Relaxed point defects in Ca3MgO4 (Cmmm)

Each is one defect in a periodic cell, named by the atoms that it adds and removes. Nearby atoms may have rearranged, and its site needn't be the most stable one. Unless it was free, the lattice is the bulk crystal's, which may come from another functional.

One interstitial Cl atom (Ca27ClMg9O36, charge -1), relaxed in r2SCAN:
73
Lattice="0 9.3293 -3.3015 0 0 -9.9046 -9.9036 4.6647 0" pbc="T T T"
Mg -3.305 9.465 -12.645
Ca -1.645 6.923 -11.549
O -8.439 9.28 -11.461
O -4.863 9.307 -11.47
O -1.748 9.312 -11.468
Ca -8.266 11.63 -11.515
O 0.001 2.395 -9.851
Mg -6.52 4.581 -9.943
Ca -3.28 4.599 -9.912
O -6.613 6.915 -9.906
O -0.013 6.961 -9.907
O -3.303 7.06 -9.908
Mg -9.895 9.237 -9.915
Ca -6.636 9.283 -9.909
Mg -3.303 9.298 -9.905
O -6.615 11.653 -9.904
O -3.303 2.214 -9.796
Ca -9.701 4.613 -9.792
O -5.044 4.647 -8.277
Ca -8.248 6.977 -8.257
Ca -4.96 6.955 -8.269
Ca -1.645 6.959 -8.265
O -8.437 9.315 -8.333
O -4.862 9.328 -8.343
O -1.744 9.334 -8.341
Ca -8.26 11.653 -8.295
Ca -4.996 2.36 -8.218
Ca -1.612 2.362 -8.217
O -8.076 4.644 -8.163
O -1.558 4.649 -8.244
Mg -3.303 9.482 -7.163
O -3.304 6.96 -6.697
Ca -6.802 9.335 -6.713
O -9.884 11.554 -6.651
O -6.619 11.761 -6.657
O -3.304 2.235 -6.602
Ca -9.879 4.664 -6.601
Mg -6.629 4.738 -6.59
Ca -3.325 4.69 -6.59
Mg -0.07 4.726 -6.571
O -6.605 6.904 -6.648
O -9.881 7.037 -6.605
Ca -4.997 2.385 -4.986
Ca -1.605 2.386 -4.983
O -8.079 4.677 -5.049
O -5.067 4.695 -4.958
O -1.618 4.696 -4.969
Ca -8.206 7.056 -4.964
Ca -1.615 7.114 -4.95
Cl -3.298 9.203 -4.951
O -8.616 9.334 -4.97
O -0.816 9.358 -4.956
Ca -8.243 11.634 -4.95
Ca -4.985 7.114 -4.943
O -5.783 9.342 -4.943
Ca -4.992 11.48 -4.949
O -3.304 2.214 -3.411
Ca -9.687 4.647 -3.414
Mg -6.526 4.638 -3.264
Ca -3.303 4.629 -3.303
Mg -0.079 4.644 -3.335
O -6.626 6.869 -3.255
O -9.887 7.097 -3.349
O -9.889 11.529 -3.255
O -3.303 6.926 -3.211
Ca -6.82 9.3 -3.184
O -6.624 11.738 -3.242
Ca -1.615 2.154 -1.655
O -7.888 4.612 -1.635
O -4.975 4.57 -1.628
O -1.556 4.576 -1.639
Ca -8.307 6.891 -1.635
Ca -4.968 6.921 -1.645

One interstitial Cl atom (Ca27ClMg9O36, charge +1), loosely relaxed in r2SCAN:
73
Lattice="0 9.3293 -3.3015 0 0 -9.9046 -9.9036 4.6647 0" pbc="T T T"
Ca -4.881 7.025 -11.556
Ca -1.585 7.012 -11.563
O -8.289 9.344 -11.569
O -4.785 9.345 -11.551
O -1.757 9.348 -11.617
Ca -8.196 11.664 -11.555
Ca -0.127 9.363 -10.034
O -3.241 2.306 -9.898
Ca -9.839 4.665 -9.903
Mg -6.538 4.684 -9.908
Ca -3.246 4.697 -9.901
O -6.543 6.906 -9.906
O -9.833 7.046 -9.903
O -3.225 7.092 -9.912
Ca -6.57 9.322 -9.921
Mg -3.273 9.307 -9.933
Mg -9.841 9.39 -9.906
O -9.844 11.616 -9.929
O -6.527 11.694 -9.927
Ca -1.582 2.359 -8.283
O -8.106 4.689 -8.252
O -4.991 4.677 -8.267
O -1.435 4.694 -8.321
Ca -8.201 7.047 -8.265
Ca -4.871 7.002 -8.26
Ca -1.556 7.044 -8.267
O -4.805 9.277 -8.255
O -8.284 9.378 -8.251
Ca -4.861 11.472 -8.26
Ca -8.182 11.736 -8.257
Ca -4.884 2.34 -8.248
O -1.768 9.35 -8.249
Mg -6.564 4.73 -6.917
Ca -3.007 4.682 -6.734
O -3.224 2.285 -6.609
O -6.528 6.942 -6.633
O -9.846 7.113 -6.631
O -3.225 7.085 -6.601
Mg -9.771 9.349 -6.604
Ca -6.579 9.344 -6.604
Mg -3.256 9.346 -6.615
O -9.851 11.576 -6.58
O -6.531 11.737 -6.575
Ca -0.138 9.339 -6.465
Ca -1.566 2.341 -4.957
O -7.328 4.68 -4.956
Cl -4.88 4.678 -4.958
O -4.802 9.414 -4.961
O -8.787 4.687 -4.941
O -1.457 4.67 -4.944
Ca -8.184 6.961 -4.95
Ca -1.597 6.987 -4.931
Ca -4.86 7.222 -4.945
O -8.277 9.316 -4.942
O -1.763 9.34 -4.878
Ca -8.204 11.654 -4.946
O -3.224 2.265 -3.3
O -6.53 6.968 -3.276
O -3.242 7.035 -3.297
O -9.852 7.102 -3.276
Mg -9.775 9.307 -3.319
Ca -6.542 9.37 -3.284
Mg -3.225 9.398 -3.272
O -9.841 11.601 -3.3
O -6.545 11.783 -3.301
Ca -3.025 4.66 -3.171
Mg -6.568 4.679 -2.991
O -8.111 4.676 -1.651
Ca -1.586 2.348 -1.616
Ca -4.881 2.363 -1.647
O -4.996 4.689 -1.633
O -1.445 4.681 -1.583
Ca -8.201 7.028 -1.646

One interstitial Cl atom (Ca27ClMg9O36, atomic moments summing to 0.9 μB), loosely relaxed in r2SCAN:
73
Lattice="0 9.3293 -3.3015 0 0 -9.9046 -9.9036 4.6647 0" pbc="T T T"
Mg -3.304 9.494 -12.631
Ca -1.643 6.933 -11.548
O -8.421 9.295 -11.485
O -4.866 9.316 -11.478
O -1.742 9.318 -11.477
Ca -8.267 11.635 -11.531
Mg -6.555 4.608 -9.929
Ca -3.288 4.624 -9.903
Mg 0.001 4.602 -9.91
O -6.611 6.902 -9.909
O -0.007 6.935 -9.907
O -9.902 7.048 -9.877
O -3.304 7.069 -9.906
Ca -6.632 9.29 -9.908
Mg -3.303 9.294 -9.902
O -6.62 11.681 -9.905
O -3.302 2.232 -9.803
Ca -9.731 4.623 -9.806
O -5.052 4.649 -8.275
Ca -8.245 6.977 -8.258
Ca -4.966 6.955 -8.263
Ca -1.64 6.957 -8.262
O -8.414 9.312 -8.316
O -4.866 9.327 -8.333
O -1.739 9.331 -8.33
Ca -8.262 11.648 -8.281
Ca -5.001 2.368 -8.222
Ca -1.607 2.369 -8.219
O -8.097 4.645 -8.188
O -1.552 4.65 -8.249
Mg -3.303 9.485 -7.17
O -3.303 6.945 -6.685
Ca -6.778 9.322 -6.701
O -3.303 2.221 -6.603
Ca -9.882 4.654 -6.602
Mg -6.622 4.708 -6.599
Ca -3.317 4.659 -6.602
Mg -0.036 4.7 -6.584
O -6.607 6.9 -6.627
O -9.878 7.052 -6.603
O -9.889 11.55 -6.629
O -6.614 11.744 -6.63
Ca -4.999 2.38 -4.984
Ca -1.604 2.38 -4.983
O -8.095 4.661 -5.025
O -5.062 4.678 -4.955
O -1.576 4.68 -4.967
Ca -8.224 7.015 -4.958
Ca -1.637 7.031 -4.952
O -8.488 9.324 -4.959
O -1.034 9.319 -4.959
Ca -4.965 7.029 -4.946
Cl -3.301 9.229 -4.944
O -5.571 9.317 -4.945
Ca -8.257 11.644 -4.95
Ca -4.979 11.572 -4.949
O -3.304 2.217 -3.403
Ca -9.717 4.644 -3.401
Mg -6.556 4.643 -3.277
Ca -3.302 4.619 -3.303
Mg -0.048 4.643 -3.319
O -6.616 6.875 -3.274
O -9.894 7.076 -3.326
O -9.898 11.534 -3.273
O -6.619 11.728 -3.273
O -3.302 6.914 -3.222
Ca -6.791 9.303 -3.198
Ca -1.626 2.244 -1.653
O -8.015 4.633 -1.643
O -5.016 4.593 -1.631
O -1.56 4.595 -1.642
Ca -8.276 6.941 -1.641
Ca -4.967 6.934 -1.646
